Relaxed crystal structures

ScTaS4 (P2/c), relaxed in r2SCAN+rVV10:
{"group": "P2/c", "cell": {"a": 5.815, "b": 7.157, "c": 6.15, "beta": 89.81}, "sites": [["Sc", "2e", 0, 0.6292, 0.25], ["Ta", "2e", 0, 0.1394, 0.25], ["S", "4g", 0.2422, 0.116, 0.5743], ["S", "4g", 0.2498, 0.6365, 0.5917]]}

ScTaS4 (P2/c), relaxed in r2SCAN+rVV10:
{"group": "P2/c", "cell": {"a": 5.681, "b": 7.123, "c": 6.213, "beta": 91.35}, "sites": [["Sc", "2f", 0.5, 0.6365, 0.25], ["Ta", "2e", 0, 0.14, 0.25], ["S", "4g", 0.2368, 0.8888, 0.4309], ["S", "4g", 0.2507, 0.3745, 0.4077]]}

ScVO4 (P2/c), relaxed in r2SCAN+rVV10:
{"group": "P2/c", "cell": {"a": 4.743, "b": 5.205, "c": 4.943, "beta": 97.19}, "sites": [["Sc", "2f", 0.5, 0.7474, 0.25], ["V", "2e", 0, 0.1976, 0.25], ["O", "4g", 0.2357, 0.9234, 0.5043], ["O", "4g", 0.2494, 0.4061, 0.4004]]}

ScTaS4 (P2/m), relaxed in r2SCAN+rVV10:
{"group": "P2/m", "cell": {"a": 5.78, "b": 3.538, "c": 6.213, "beta": 89.98}, "sites": [["Ta", "1a", 0, 0, 0], ["Sc", "1f", 0, 0.5, 0.5], ["S", "2n", 0.2477, 0.5, 0.1549], ["S", "2m", 0.245, 0, 0.6837]]}

ScTaS4 (P2), relaxed in r2SCAN+rVV10:
{"group": "P2", "cell": {"a": 5.801, "b": 3.546, "c": 6.221, "beta": 89.78}, "sites": [["Ta", "1a", 0, 0.033, 0], ["Sc", "1b", 0, 0.4864, 0.5], ["S", "2e", 0.2496, 0.4811, 0.1558], ["S", "2e", 0.2429, -0.0126, 0.6839]]}
